Relaxed surfaces of CdTa3S6 (P6322)

Miller indices refer to the conventional cell with roughly a = 5.8 Å, c = 13.6 Å. A slab's termination, or an adsorbate's site, needn't be the most stable one. Unless it was free, the lattice is the bulk crystal's, which may come from another functional.

A (0001) slab (4 Cd, 24 S and 12 Ta atoms), relaxed in r2SCAN:
40
Lattice="5.8148 0 0 0 10.0716 0 0 0 28.3649" pbc="T T F"
Cd 2.904 8.392 7.193
S 4.85 1.673 9.24
S 1.95 3.359 9.236
S 4.843 5.039 9.238
S 1.951 6.732 9.252
S 4.824 8.397 9.258
S 1.945 10.05 9.254
Ta 2.912 1.677 10.745
Ta 0.011 3.359 10.761
Ta 2.911 5.041 10.771
Ta 5.811 6.714 10.753
Ta 2.9 8.392 10.83
Ta 5.812 10.069 10.78
S 4.868 1.685 12.325
S 1.934 3.373 12.321
S 4.84 5.016 12.325
S 1.949 6.703 12.351
S 4.842 8.408 12.354
S 1.923 10.066 12.352
Cd 2.92 1.679 14.177
Cd 5.803 6.714 14.187
S 0.958 1.667 16.014
S 3.88 3.373 16.011
S 0.984 5.03 16.013
S 3.854 6.72 16.04
S 0.973 8.409 16.044
S 3.882 10.052 16.04
Ta 0.007 3.356 17.534
Ta 5.811 0.005 17.594
Ta 2.911 1.678 17.612
Ta 2.91 5.034 17.585
Ta 5.81 6.713 17.62
Ta 2.897 8.395 17.604
S 3.879 0.003 19.126
S 0.956 1.696 19.113
S 3.898 3.362 19.107
S 0.962 5.014 19.111
S 3.873 6.709 19.125
S 0.958 8.395 19.129
Cd 0.003 3.357 21.172

A (0001) slab (2 Cd, 12 S and 6 Ta atoms), relaxed in r2SCAN with the first 10 atoms held:
20
Lattice="5.8148 0 0 -2.9074 5.0358 0 0 0 26.5464" pbc="T T F"
Ta 0 0 10.816
Ta 2.907 1.679 10.805
Ta 0 3.357 10.828
S -0.938 1.679 12.364
S 1.922 3.384 12.364
S -0.985 5.009 12.364
Cd 2.907 1.679 14.182
S 0.938 1.679 16.001
S -1.922 3.384 16.001
S 0.985 5.009 16.001
Cd 0 3.357 7.108
S -0.965 1.688 9.282
S 1.928 3.357 9.282
S -0.964 5.027 9.282
Ta 0 0 17.561
Ta 2.907 1.679 17.577
Ta 0 3.357 17.561
S 3.876 0.001 19.084
S 0.97 1.679 19.084
S 3.876 3.356 19.084
